Relaxed surfaces of CsPbF3 (P4mm)

Miller indices refer to the conventional cell with roughly a = 4.7 Å, c = 5.0 Å. A slab's termination, or an adsorbate's site, needn't be the most stable one. Unless it was free, the lattice is the bulk crystal's, which may come from another functional.

A (001) slab (3 Cs, 9 F and 3 Pb atoms), relaxed in r2SCAN+rVV10 with the first 5 atoms held:
15
Lattice="4.7175 0 0 0 4.7175 0 0 0 28.6175" pbc="T T F"
Pb 2.359 2.359 13.103
F 2.359 0 13.478
F 0 2.359 13.478
F 2.359 2.359 15.371
Cs 0 0 15.514
Pb 2.359 2.359 8.233
F 2.359 0 8.723
F 0 2.359 8.723
F 2.359 2.359 10.413
Cs 0 0 10.629
Pb 2.359 2.359 18.049
F 2.359 0 18.375
F 0 2.359 18.375
Cs 0 0 20.293
F 2.359 2.359 20.307

A (110) slab (5 Cs, 15 F and 5 Pb atoms), relaxed in r2SCAN+rVV10 with the first 13 atoms held:
25
Lattice="4.9134 0 0 0 6.6716 0 0 0 33.0591" pbc="T T F"
Cs 4.867 0 13.194
Pb 2.456 3.336 13.194
F 4.724 3.336 13.194
F 2.831 1.668 14.862
F 2.831 5.004 14.862
Pb 2.456 0 16.53
F 4.724 0 16.53
Cs 4.867 3.336 16.53
F 2.831 1.668 18.197
F 2.831 5.004 18.197
Cs 4.867 0 19.865
Pb 2.456 3.336 19.865
F 4.724 3.336 19.865
F 2.575 4.317 9.152
Pb 2.56 6.441 9.822
Cs 0.1 3.156 10.103
F 4.909 6.333 10.165
F 2.667 1.6 11.517
F 2.501 5.384 11.757
F 2.501 5.384 21.302
F 2.667 1.6 21.542
F 4.909 6.333 22.894
Cs 0.1 3.156 22.956
Pb 2.56 6.441 23.237
F 2.575 4.317 23.907

A (001) slab (3 Cs, 9 F and 3 Pb atoms), relaxed in r2SCAN+rVV10 with the first 5 atoms held:
15
Lattice="4.7175 0 0 0 4.7175 0 0 0 29.2271" pbc="T T F"
F 2.359 2.359 13.103
Cs 0 0 13.247
Pb 2.359 2.359 15.749
F 2.359 0 16.124
F 0 2.359 16.124
F 2.359 2.359 8.286
Cs 0 0 8.608
Pb 2.359 2.359 10.749
F 2.359 0 11.017
F 0 2.359 11.017
Cs 0 0 18.122
F 2.359 2.359 18.135
F 2.359 0 19.995
F 0 2.359 19.995
Pb 2.359 2.359 20.391

A (101) slab (5 Cs, 15 F and 5 Pb atoms), relaxed in r2SCAN+rVV10 with the first 13 atoms held:
25
Lattice="4.7175 0 0 0 6.8115 0 0 0 33.0043" pbc="T T F"
Cs 0 0.243 13.003
Pb 2.359 3.682 13.035
F 0 3.952 13.294
F 2.359 5.318 14.605
F 2.359 2.319 14.996
Pb 2.359 0.415 16.438
Cs 0 3.788 16.406
F 0 0.685 16.697
F 2.359 2.051 18.008
F 2.359 5.863 18.399
Cs 0 0.52 19.809
Pb 2.359 3.959 19.841
F 0 4.229 20.1
F 2.359 2.548 8.922
Pb 2.359 0.42 9.605
F 0 0.594 10.03
Cs 0 3.752 9.967
F 2.359 5.449 11.364
F 2.359 1.475 11.529
F 2.359 1.927 21.384
F 2.359 5.531 21.528
F 0 0.939 22.871
Cs 0 4.101 23.089
Pb 2.359 0.756 23.251
F 2.359 2.785 24.106

A (102) slab (6 Cs, 18 F and 6 Pb atoms), relaxed in r2SCAN+rVV10 with the first 14 atoms held:
30
Lattice="4.7175 0 0 0 10.6378 0 0 0 30.0432" pbc="T T F"
Cs 0 8.702 12.175
F 2.359 3.577 12.548
F 2.359 6.543 13.137
Pb 2.359 1.312 13.305
F 0 1.485 13.637
Cs 0 4.517 14.354
F 2.359 10.03 14.727
F 2.359 2.359 15.316
Pb 2.359 7.765 15.484
F 0 7.938 15.816
Cs 0 0.333 16.533
F 2.359 5.846 16.906
F 2.359 8.813 17.495
Pb 2.359 3.581 17.663
F 2.359 1.484 8.967
Pb 2.359 9.879 9.057
F 0 10.067 9.521
Cs 0 2.242 10.373
F 2.359 7.775 10.486
Pb 2.359 5.591 11.137
F 2.359 10.432 11.181
F 0 5.628 11.569
F 0 3.927 17.723
F 2.359 1.134 18.525
Cs 0 6.797 18.585
F 0 10.309 19.563
F 2.359 4.509 19.716
Pb 2.359 10.025 19.849
Cs 0 2.591 20.642
F 2.359 1.014 21.329

A (201) slab (6 Cs, 18 F and 6 Pb atoms), relaxed in r2SCAN+rVV10 with the first 15 atoms held:
30
Lattice="4.7175 0 0 0 10.9005 0 0 0 29.9578" pbc="T T F"
Pb 2.359 5.623 12.281
F 2.359 0.51 12.443
F 0 5.96 12.443
Cs 0 2.346 13.324
F 2.359 7.667 13.262
Pb 2.359 10.052 14.407
F 2.359 4.939 14.569
F 0 10.39 14.569
F 2.359 1.196 15.389
Cs 0 6.775 15.451
Pb 2.359 3.581 16.534
F 0 3.919 16.696
F 2.359 9.369 16.696
F 2.359 5.625 17.515
Cs 0 0.304 17.577
F 2.359 3.07 8.666
Cs 0 4.553 9.395
Pb 2.359 1.351 10.095
F 0 1.678 10.388
F 2.359 7.041 10.4
F 2.359 3.09 11.414
Cs 0 8.731 11.415
F 0 8.185 18.165
F 2.359 2.261 18.622
Pb 2.359 8.189 18.607
F 2.359 10.254 19.405
Cs 0 4.698 19.578
F 0 1.81 20.288
Pb 2.359 1.63 20.745
F 2.359 3.831 20.984

A (210) slab (6 Cs, 18 F and 6 Pb atoms), relaxed in r2SCAN+rVV10 with the first 15 atoms held:
30
Lattice="4.9134 0 0 0 10.5488 0 0 0 30.0934" pbc="T T F"
F 2.831 0 12.41
Pb 2.456 5.274 12.41
F 4.724 5.274 12.41
F 2.831 3.165 13.464
Cs 4.867 8.439 13.464
Pb 2.456 1.055 14.519
F 4.724 1.055 14.519
F 2.831 6.329 14.519
Cs 4.867 4.22 15.574
F 2.831 9.494 15.574
F 2.831 2.11 16.629
Pb 2.456 7.384 16.629
F 4.724 7.384 16.629
Cs 4.867 0 17.684
F 2.831 5.274 17.684
F 2.57 7.561 8.891
Cs 0.082 6.157 9.476
Pb 2.571 9.348 10.218
F 2.741 3.988 10.477
F 4.906 9.095 10.458
Cs 0.006 2.177 11.559
F 2.497 7.72 11.685
F 0.382 3.091 18.299
Pb 2.629 3.021 18.7
F 2.715 8.646 18.687
F 2.436 0.831 19.285
Cs 0.075 6.371 19.6
F 0.259 9.189 20.372
Pb 2.523 9.323 20.785
F 2.529 7.114 20.99
